Relaxed surfaces of La4Pb4Ti7O24 (P3)

Miller indices refer to the conventional cell with roughly a = 5.6 Å, c = 17.9 Å. A slab's termination, or an adsorbate's site, needn't be the most stable one. Unless it was free, the lattice is the bulk crystal's, which may come from another functional.

A (0001) slab (4 La, 24 O, 4 Pb and 7 Ti atoms), relaxed in r2SCAN with the first 19 atoms held:
39
Lattice="5.5678 0 0 -2.7839 4.8219 0 0 0 31.776" pbc="T T F"
O 1.268 2.252 12.344
O -1.468 2.598 12.344
O 0.2 4.794 12.344
Pb 0 0 12.419
Ti 0 3.215 13.538
O -0.176 1.602 14.624
O 1.485 3.869 14.624
O -1.309 4.173 14.624
Pb 2.784 1.607 14.683
Ti 0 0 15.801
O 4.107 0.627 16.925
O 1.273 0.952 16.925
O 2.972 3.243 16.925
Pb 0 3.215 16.953
Ti 2.784 1.607 18.096
O -1.246 2.18 19.095
O 1.519 2.653 19.095
O -0.273 4.811 19.095
La 0 0 19.259
O 0.448 1.587 8.008
La 2.784 1.607 7.973
O -1.634 3.641 8.008
O 1.186 4.416 8.008
Ti 0 0 8.796
La 0 3.215 9.943
O 1.616 0.544 10.114
O 4.288 1.127 10.114
O 2.447 3.15 10.114
Ti 2.784 1.607 11.247
Ti 0 3.215 20.327
O 0.226 1.626 21.35
O -1.489 3.813 21.35
O 1.262 4.205 21.35
Pb 2.784 1.607 21.819
Ti 0 0 22.753
O 1.577 0.373 23.601
O 4.456 1.179 23.601
La 0 3.215 23.572
O 2.318 3.27 23.601

A (10-11) slab (12 La, 72 O, 12 Pb and 21 Ti atoms), relaxed in r2SCAN with the first 42 atoms held:
117
Lattice="5.5678 0 0 2.7839 18.5025 0 0 0 29.3497" pbc="T T F"
O 1.301 3.925 12.142
O 7.074 10.795 12.219
O 4.068 3.835 12.475
O 4.366 10.657 12.729
Ti 5.568 2.777 12.849
Ti 2.784 9.303 12.945
O 2.608 15.276 12.899
Pb 5.568 15.335 12.909
O 1.519 1.364 13.049
O 6.754 8.371 13.221
O 4.322 1.24 13.506
O 2.428 5.845 13.675
Ti 2.784 0.127 13.798
La 5.568 6.204 13.773
O 4.024 8.209 13.82
Pb 2.784 12.73 13.87
O 5.767 12.65 13.878
O 4.057 17.328 14.125
O 6.891 17.243 14.44
O 5.767 3.248 14.65
Pb 2.784 3.639 14.746
La 5.568 10.054 14.813
Ti 2.784 15.995 14.752
O 2.479 10.08 14.865
O 4.259 14.69 15.071
O 7.052 14.611 15.365
O 2.51 0.67 15.621
La 5.568 0.831 15.653
O 4.355 5.296 15.707
Ti 5.568 13.391 15.714
La 2.784 7.452 15.775
O 5.926 7.674 15.803
O 4.1 12.078 15.998
O 1.569 5.136 16.302
O 6.836 11.988 16.332
Ti 5.568 4.191 16.56
O 2.972 16.669 16.569
Pb 5.568 16.689 16.604
Ti 2.784 10.774 16.672
O 4.085 2.668 16.798
O 4.291 9.538 16.874
O 1.284 2.578 17.13
O 2.537 5.357 7.749
O 6.374 11.966 7.936
O 3.808 9.981 8.238
O 4.395 2.693 8.293
O 5.303 16.42 8.332
Pb 2.966 16.617 8.34
Ti 2.851 3.774 8.454
Ti 5.51 10.544 8.512
La 2.824 7.608 8.814
O 1.541 2.489 8.869
Pb 5.673 13.991 9.033
Ti 5.486 1.512 9.223
O 4.953 7.273 9.201
O 6.784 9.408 9.159
O 3.163 13.814 9.294
O 4.001 0.188 9.393
O 3.908 18.388 9.576
Pb 5.598 5.224 9.88
Ti 5.621 17.294 9.863
La 2.688 11.314 10.03
O 3.113 4.283 10.16
O 5.131 11.209 10.234
O 7.21 16.051 10.275
O 4.324 15.844 10.768
O 5.307 1.96 10.948
O 1.709 6.526 10.906
Ti 2.905 14.589 10.929
La 2.757 1.994 11.106
La 5.536 8.624 11.142
O 3.138 8.954 11.142
O 6.781 13.32 11.2
O 4.454 6.302 11.711
O 4.012 13.193 11.755
Ti 2.816 5.412 11.881
Pb 2.771 17.752 11.886
O 5.746 17.977 11.909
Ti 5.555 12.028 12.036
Ti 2.779 1.528 17.419
O 1.611 9.404 17.435
Ti 5.525 8.057 17.594
O 5.47 13.942 17.62
Pb 2.698 14.264 17.553
O 4.277 0.13 17.765
O 3.915 7.147 17.804
O 4.328 18.5 18.203
O 5.206 4.516 18.392
Pb 5.597 11.591 18.386
La 2.766 5.077 18.495
Ti 2.744 17.398 18.497
O 1.106 6.984 18.645
O 3.027 11.439 18.587
O 6.892 15.994 18.69
O 4.045 15.896 19.145
O 3.054 2.162 19.285
O 5.124 9.058 19.388
Pb 5.588 2.503 19.491
La 2.708 8.647 19.548
Ti 5.519 14.705 19.603
O 7.214 13.538 20.053
O 4.336 13.316 20.19
O 3.362 6.551 20.337
Ti 2.896 12.06 20.27
O 8.035 17.818 20.286
La 5.564 18.064 20.277
O 1.56 4.139 20.52
La 5.495 6.069 20.733
O 6.946 10.778 20.651
Ti 2.83 2.89 21.006
Ti 5.508 9.745 21.046
Pb 2.598 15.503 21.149
O 5.834 15.767 21.083
O 4.376 3.768 21.178
O 3.909 10.683 21.211
O 2.512 1.295 21.759
O 6.015 8.186 21.752

A (10-10) slab (12 La, 72 O, 12 Pb and 21 Ti atoms), relaxed in r2SCAN with the first 45 atoms held:
117
Lattice="5.5678 0 0 0 17.8632 0 0 0 29.7801" pbc="T T F"
O 4.355 7.789 12.157
O 4.291 12.188 12.179
O 1.273 1.13 12.316
O 4.107 1.13 12.642
O 1.582 12.188 12.707
O 1.569 7.789 12.774
Ti 0 0.006 13.268
O 2.51 3.3 13.279
La 0 3.464 13.268
Ti 0 6.944 13.268
Ti 0 10.938 13.268
O 2.983 14.412 13.296
Pb 0 14.488 13.268
O 3.97 10.11 13.777
O 4.085 5.536 13.895
O 1.475 16.692 13.917
O 1.284 5.536 14.24
O 4.269 16.692 14.222
O 1.24 10.11 14.398
O 0.188 1.13 14.847
Pb 2.784 1.158 14.876
Ti 2.784 4.612 14.876
O 5.212 7.789 14.874
La 2.784 8.161 14.876
La 2.784 12.149 14.876
O 5.263 12.188 14.919
Ti 2.784 15.606 14.876
O 4.303 3.3 15.437
O 1.316 14.412 15.493
O 4.052 14.412 15.838
O 1.538 3.3 15.911
Ti 0 2.301 16.483
O 2.983 5.536 16.493
Pb 0 5.938 16.483
La 0 9.888 16.483
O 3.142 10.11 16.452
Ti 0 13.329 16.483
O 2.608 16.692 16.488
Pb 0 16.751 16.483
O 1.571 7.789 16.979
O 1.507 12.188 17
O 4.057 1.13 17.138
O 1.323 1.13 17.464
O 4.366 12.188 17.529
O 4.353 7.789 17.596
O 2.689 1.058 7.458
O 3.693 7.854 7.744
O 3.506 12.176 7.784
Pb 2.857 14.3 8.178
La 2.907 3.111 8.524
O 5.147 3.32 8.651
O 1.572 5.283 8.745
O 0.979 10.276 8.658
Ti 2.67 10.899 8.707
O 0.471 14.167 8.655
Ti 2.902 17.691 8.707
Ti 2.891 6.74 8.752
O 4.384 16.625 8.858
O 1.495 16.661 9.296
O 4.37 5.892 9.482
O 3.931 10.074 9.731
La 5.453 8.322 9.833
Ti 0.06 15.464 9.834
Ti 0.171 4.568 9.901
La 5.435 12.117 9.991
O 3.08 1.065 10.058
O 2.199 7.811 10.053
Pb 0.082 1.067 10.205
O 2.296 12.05 10.158
O 3.97 14.303 10.395
O 1.557 3.22 10.564
O 4.292 3.308 11.105
O 1.247 14.428 11.118
O 0.351 10.115 11.601
O 5.345 16.736 11.608
Ti 2.843 2.329 11.734
O 0.301 5.416 11.655
Ti 2.719 13.318 11.685
Pb 2.788 5.913 11.8
La 2.717 9.81 11.809
Pb 2.827 16.626 11.8
Pb 2.761 14.567 18.023
O 5.302 3.243 18.075
La 2.774 3.597 18.054
Ti 2.771 10.941 18.07
O 0.249 14.411 18.051
Ti 2.838 17.817 18.102
Ti 2.777 6.961 18.158
O 1.16 10.155 18.515
O 1.263 5.494 18.604
O 4.278 16.708 18.63
O 3.96 5.466 19.013
O 1.539 16.711 19.096
O 3.959 10.222 19.301
Pb 0.088 1.334 19.616
La 0 12.157 19.677
O 2.442 12.302 19.722
O 3.02 1.114 19.761
Ti 0.004 4.782 19.801
O 2.394 7.714 19.782
La 5.526 8.385 19.926
Ti 0.036 15.752 19.886
O 1.516 3.411 20.302
O 4.156 14.432 20.298
O 4.41 3.36 20.726
O 1.15 14.466 20.853
O 0 6.067 21.025
Ti 2.742 13.567 21.036
Ti 2.9 2.465 21.078
O 0.573 10.382 21.141
O 5.188 16.94 21.145
La 2.814 10.264 21.513
Pb 3.227 6.371 21.564
Pb 2.961 17.204 21.63
O 4.016 8.37 21.843
O 3.187 12.456 22.315
O 2.808 1.4 22.484

A (10-12) slab (12 La, 72 O, 12 Pb and 21 Ti atoms), relaxed in r2SCAN with the first 39 atoms held:
117
Lattice="5.5678 0 0 0 20.3001 0 0 0 28.0563" pbc="T T F"
Pb 2.784 10.923 12.086
O 5.392 10.868 12.063
O 2.983 8.088 12.414
Pb 0 8.167 12.425
O 1.571 0.51 12.508
La 2.784 5.346 12.729
O 5.263 5.36 12.786
O 1.301 18.002 12.967
O 4.353 0.217 13.051
La 0 2.593 13.069
O 3.142 2.802 13.147
Ti 2.784 19.538 13.084
O 1.519 15.301 13.262
O 4.068 17.838 13.27
Ti 0 16.723 13.391
O 1.273 12.584 13.728
Ti 2.784 13.926 13.708
O 4.322 15.076 13.678
O 1.475 9.799 14.043
Ti 0 11.143 14.032
O 4.107 12.429 14.014
O 1.316 7.044 14.347
O 4.269 9.654 14.311
Ti 2.784 8.388 14.371
O 1.507 4.371 14.617
Ti 0 5.62 14.703
O 4.052 6.88 14.651
O 2.428 19.519 14.899
O 1.186 1.782 15.036
Ti 2.784 2.753 14.982
O 4.366 4.12 15.082
La 0 19.846 15.077
O 0.199 16.768 15.253
Pb 2.784 17.127 15.436
O 4.024 1.487 15.582
O 2.51 14.036 15.606
La 0 14.186 15.674
O 0.188 11.382 15.954
Pb 2.784 11.393 15.993
O 2.504 12.929 7.883
Pb 0.037 13.356 7.954
O 0.347 10.168 8.214
Pb 2.696 10.64 8.168
O 4.112 2.708 8.471
O 2.602 7.327 8.584
La 0.106 7.726 8.71
O 1.376 2.648 8.797
La 2.632 4.655 8.843
Ti 5.421 1.629 8.937
O 0.232 5.327 8.863
O 4.116 20.268 8.911
O 4.142 17.484 9.185
O 1.428 20.283 9.241
O 4.116 14.823 9.297
Ti 2.823 19.073 9.276
O 1.433 17.39 9.486
O 4.517 12.172 9.627
Ti 2.79 13.558 9.586
O 1.214 14.635 9.56
Ti 5.477 16.374 9.58
O 4.034 9.412 10.021
Ti 0.045 10.669 10.004
O 1.689 11.722 10.04
Ti 2.826 7.85 10.397
O 1.235 8.999 10.395
O 4.501 6.851 10.568
La 2.703 1.768 10.658
Ti 5.54 5.091 10.699
O 5.172 1.606 10.755
O 3.898 4.223 10.763
O 1.677 6.351 10.85
O 2.975 19.015 11.091
Pb 0.026 19.475 11.085
O 1.212 3.815 11.29
O 5.278 16.258 11.394
La 2.744 16.509 11.403
Pb 5.5 13.624 11.736
O 2.994 13.697 11.651
Pb 0.014 8.724 16.271
O 2.624 8.501 16.404
Pb 2.812 5.916 16.596
O 0.211 5.85 16.698
O 4.345 18.478 16.902
La 5.542 3.001 16.985
O 2.466 3.193 16.988
O 3.992 15.749 17.215
O 0.397 0.475 17.347
La 2.851 0.328 17.39
Ti 0 17.178 17.375
O 1.606 18.097 17.375
O 4.4 13.138 17.632
O 1.106 15.369 17.568
Ti 2.767 14.439 17.678
O 4.009 10.425 17.931
O 1.631 12.724 17.925
Ti 0.008 11.58 17.984
O 1.193 10.084 18.318
Ti 0.052 5.942 18.514
Ti 2.751 8.658 18.473
O 4.178 4.773 18.637
O 4.375 7.625 18.606
O 4.156 2.064 18.721
Ti 2.718 3.31 18.791
O 1.447 7.429 18.817
O 1.343 4.738 18.926
Ti 0.137 0.456 19.16
O 1.433 2.064 19.188
O 5.217 17.011 19.196
La 2.931 17.839 19.284
O 4.146 19.766 19.328
O 3.028 14.528 19.515
Pb 5.415 14.685 19.503
La 2.889 11.739 19.656
O 1.408 19.648 19.667
O 5.284 11.777 19.85
Pb 5.482 9.089 20.094
O 3.013 9.463 20.151
